Relaxed structures: Fm-3m Cu(111) on C2/m Sc2Si2O7(110)

9 cells of Cu(111) on 2 of Sc2Si2O7(110), with [1-32] along [1-12]; the film is strained by +2.9% and −2.8% in the plane and +0.1% along its normal. The learned potential PET-MAD placed the film on the substrate, for up to three pairs of terminations. DFT then relaxed up to 6 Å on each side of the interface, with the rest of the substrate held and the rest of the film rigid, and the same atoms of each slab alone.

The interface (Cu54O56Sc16Si16), relaxed in r2SCAN+rVV10:
142
Lattice="3.9645 5.3045 0 -5.3975 5.3045 0 0 0 44.8" pbc="T T F"
O -0.397 2.594 6.613
O -1.113 7.899 6.613
O -2.771 5.593 6.848
O 1.91 5.593 6.848
Sc -3.654 3.838 7.284
Sc 1.027 3.838 7.284
Si -1.297 1.568 7.494
Si -2.013 6.873 7.494
O -2.403 2.558 8.261
O -3.12 7.863 8.261
O -0.331 1.012 8.695
O -1.047 6.317 8.695
O 0.387 4.141 9.149
O -0.33 9.446 9.149
Si -5.184 5.325 9.84
Si -0.503 5.325 9.84
Sc -2.885 2.886 10.279
Sc 1.796 2.887 10.279
O -1.765 4.656 10.621
O 2.916 4.656 10.621
O -4.266 6.282 10.79
O 0.415 6.282 10.79
O -1.488 2.13 11.771
O 0.66 3.803 11.772
O -2.204 7.435 11.771
O -0.057 9.108 11.772
Sc -2.866 5.504 12.202
Sc 1.815 5.504 12.202
Si -0.559 3.158 12.636
Si -1.275 8.462 12.636
O -1.488 4.277 13.377
O 3.193 4.277 13.377
O 0.191 2.305 13.777
O -0.526 7.609 13.777
O -3.528 5.636 14.177
O 1.153 5.636 14.177
Si 0.941 1.452 14.917
Si 0.224 6.756 14.917
Sc -2.15 4.41 15.351
Sc 2.531 4.41 15.351
O -0.278 0.806 15.781
O -0.994 6.11 15.781
O -3.528 7.783 15.782
O 1.153 7.783 15.782
O -0.771 3.63 16.859
O -3.305 5.303 16.86
O 1.376 5.303 16.86
O -1.488 8.935 16.859
Sc -1.433 1.7 17.291
Sc -2.15 7.004 17.291
Si -4.523 4.657 17.724
Si 0.158 4.657 17.724
O -0.055 0.473 18.465
O -0.771 5.777 18.465
O -3.774 3.804 18.865
O 0.907 3.804 18.865
O -2.811 7.136 19.265
O 1.87 7.136 19.265
Si 1.657 2.951 20.005
Si 0.941 8.256 20.005
Sc -1.433 5.91 20.439
Sc 3.248 5.91 20.439
O 0.448 2.309 20.878
O -2.087 3.957 20.882
O 2.596 3.962 20.877
O -0.268 7.607 20.873
O -4.716 5.133 21.815
O -0.053 5.143 21.824
O -2.539 6.778 22.025
O 2.155 6.754 22.03
Sc -0.667 3.212 22.372
Sc -1.379 8.516 22.357
Si -3.806 6.087 22.781
Si 0.885 6.072 22.785
O 0.685 1.892 23.556
O 0.036 7.228 23.558
O 1.432 4.942 23.811
O -3.217 5.001 23.825
O -1.132 3.548 24.39
O -1.837 8.834 24.366
Si 2.38 4.458 25.032
Si -2.245 4.568 25.044
Sc -0.008 2.208 25.474
Sc -0.612 7.611 25.463
O -1.583 5.876 25.711
O 2.998 5.753 25.758
O 1.506 3.454 25.956
O -3.135 3.648 26.034
Cu 1.81 2.881 27.967
Cu -2.565 3.995 28.049
Cu -1.773 6.378 27.967
Cu 0.012 4.625 28.112
Cu 2.568 5.287 28.061
Cu -0.717 2.314 28.228
Cu -4.331 5.832 28.155
Cu 0.703 6.958 28.176
Cu -1.104 8.733 28.174
Cu -3.911 4.389 30.141
Cu -1.408 4.956 30.078
Cu 1.141 5.556 30.131
Cu -3.163 6.76 30.071
Cu -0.693 7.313 30.148
Cu -2.491 9.114 30.114
Cu -0.319 0.844 30.175
Cu -2.137 2.623 30.175
Cu 0.445 3.211 30.153
Cu 0.844 1.792 32.175
Cu -0.963 3.57 32.184
Cu 1.552 4.162 32.197
Cu -2.763 5.344 32.17
Cu -0.25 5.917 32.171
Cu 2.268 6.521 32.198
Cu -2.055 7.7 32.179
Cu 0.458 8.283 32.194
Cu -1.323 10.045 32.19
Cu -0.553 2.138 34.233
Cu 1.968 2.727 34.233
Cu -2.352 3.906 34.233
Cu 0.169 4.495 34.233
Cu 2.69 5.085 34.233
Cu -4.152 5.674 34.233
Cu -1.631 6.263 34.233
Cu 0.89 6.853 34.233
Cu -0.909 8.621 34.233
Cu -0.16 0.733 36.263
Cu -1.959 2.501 36.263
Cu 0.562 3.09 36.263
Cu -3.758 4.269 36.263
Cu -1.237 4.858 36.263
Cu 1.284 5.448 36.263
Cu -3.036 6.626 36.263
Cu -0.515 7.216 36.263
Cu -2.314 8.984 36.263
Cu 0.95 1.678 38.284
Cu -0.849 3.446 38.284
Cu 1.672 4.036 38.284
Cu -2.648 5.215 38.284
Cu -0.127 5.804 38.284
Cu 2.394 6.394 38.284
Cu -1.926 7.572 38.284
Cu 0.595 8.162 38.284
Cu -1.205 9.93 38.284

The strained slab of Fm-3m Cu(111) alone (Cu54), relaxed in r2SCAN+rVV10:
54
Lattice="3.9645 5.3045 0 -5.3975 5.3045 0 0 0 24" pbc="T T F"
Cu -0.688 2.253 6.902
Cu 1.833 2.843 6.902
Cu -2.487 4.021 6.902
Cu 0.033 4.611 6.902
Cu 2.554 5.2 6.902
Cu -4.287 5.79 6.902
Cu -1.766 6.379 6.902
Cu 0.755 6.968 6.902
Cu -1.044 8.736 6.902
Cu -0.291 0.824 8.928
Cu -2.09 2.592 8.928
Cu 0.431 3.181 8.928
Cu -3.889 4.36 8.928
Cu -1.369 4.949 8.928
Cu 1.152 5.539 8.928
Cu -3.168 6.718 8.928
Cu -0.647 7.307 8.928
Cu -2.446 9.075 8.928
Cu 0.84 1.765 10.975
Cu -0.96 3.534 10.975
Cu 1.561 4.123 10.975
Cu -2.759 5.302 10.975
Cu -0.238 5.891 10.975
Cu 2.283 6.481 10.975
Cu -2.037 7.659 10.975
Cu 0.484 8.249 10.975
Cu -1.315 10.017 10.975
Cu -0.555 2.101 13.018
Cu 1.965 2.691 13.018
Cu -2.355 3.87 13.018
Cu 0.166 4.459 13.018
Cu 2.687 5.048 13.018
Cu -4.154 5.638 13.018
Cu -1.633 6.227 13.018
Cu 0.888 6.817 13.018
Cu -0.911 8.585 13.018
Cu -0.162 0.696 15.048
Cu -1.961 2.464 15.048
Cu 0.56 3.054 15.048
Cu -3.76 4.233 15.048
Cu -1.239 4.822 15.048
Cu 1.282 5.411 15.048
Cu -3.038 6.59 15.048
Cu -0.518 7.18 15.048
Cu -2.317 8.948 15.048
Cu 0.948 1.642 17.069
Cu -0.851 3.41 17.069
Cu 1.67 4 17.069
Cu -2.65 5.178 17.069
Cu -0.13 5.768 17.069
Cu 2.391 6.357 17.069
Cu -1.929 7.536 17.069
Cu 0.592 8.125 17.069
Cu -1.207 9.894 17.069
